Relaxed point defects in Pb2GaTaO6 (R3)

Each is one defect in a periodic cell, named by the atoms that it adds and removes. Nearby atoms may have rearranged, and its site needn't be the most stable one. Unless it was free, the lattice is the bulk crystal's, which may come from another functional.

One O vacancy (Ga8O47Pb16Ta8), relaxed in r2SCAN:
79
Lattice="-11.245 0 0 16.8674 9.7384 0 -5.6225 -3.2461 -9.2261" pbc="T T T"
Ga 2.824 1.64 -9.146
Ga 5.64 6.51 -9.14
Ga 11.264 6.507 -9.147
Ga -2.771 2.085 -8.749
O -11.259 -1.628 -8.075
O -5.715 -1.617 -8.103
O -4.237 0.721 -8.092
O -1.413 0.704 -8.118
O -9.88 0.775 -8.106
O 2.761 3.282 -8.126
O -1.454 5.543 -8.132
O 7.057 5.498 -8.145
O 1.409 5.633 -8.072
O 4.221 5.592 -8.097
Pb -8.301 -1.424 -7.952
O -7.053 0.764 -8.047
Pb -2.743 -1.372 -7.937
Pb 5.593 3.39 -7.853
Pb 0.121 3.346 -7.846
Ta -11.203 -0.019 -6.83
Ta -5.624 0.02 -6.828
Ta 2.814 4.923 -6.828
Ta 8.444 4.959 -6.8
O -4.217 3.964 -5.864
O -9.831 -0.855 -5.768
O -7.054 -0.886 -5.798
O -4.23 -0.9 -5.8
O -12.686 -0.847 -5.803
O -0.038 1.617 -5.792
O -1.425 3.977 -5.829
O 1.386 3.995 -5.816
O 4.234 3.975 -5.833
O 8.409 6.487 -5.778
O -5.61 1.596 -5.737
O 2.832 6.476 -5.732
Pb -2.758 1.682 -5.473
Pb 2.829 1.73 -5.514
Pb 5.569 6.55 -5.468
Pb 11.314 6.606 -5.5
Ga -8.423 -1.595 -4.532
Ga 0.012 3.263 -4.532
Ga 5.634 3.253 -4.528
Ga 14.073 8.132 -4.533
O -8.463 -0.012 -3.488
O -2.891 0.024 -3.496
O 1.398 2.324 -3.529
O -7.064 2.386 -3.507
O -4.199 2.399 -3.464
O -1.428 2.362 -3.488
O -0.013 4.876 -3.485
O 5.602 4.902 -3.532
O 7.026 7.228 -3.507
O 9.83 7.211 -3.521
O 4.25 7.293 -3.477
O 12.594 7.3 -3.5
Pb -5.473 0.041 -3.263
Pb 0.063 0.143 -3.258
Pb 8.454 5.007 -3.22
Pb 2.85 4.853 -3.069
Ta -8.385 1.55 -2.249
Ta -2.804 1.676 -2.215
Ta 5.632 6.527 -2.235
Ta 11.245 6.496 -2.237
O -4.218 0.718 -1.182
O -1.435 0.695 -1.186
O -9.884 0.763 -1.2
O 2.748 3.184 -1.249
O 1.385 5.636 -1.19
O 4.235 5.607 -1.202
O 7.046 5.606 -1.211
O 9.79 5.658 -1.194
O 11.202 8.118 -1.18
O -7.018 0.763 -1.146
O -2.802 3.218 -1.104
O 5.649 8.093 -1.133
Pb 14.084 8.279 -0.971
Pb 0.253 3.346 -0.915
Pb 5.514 3.396 -0.877
Pb 8.477 8.123 -0.88
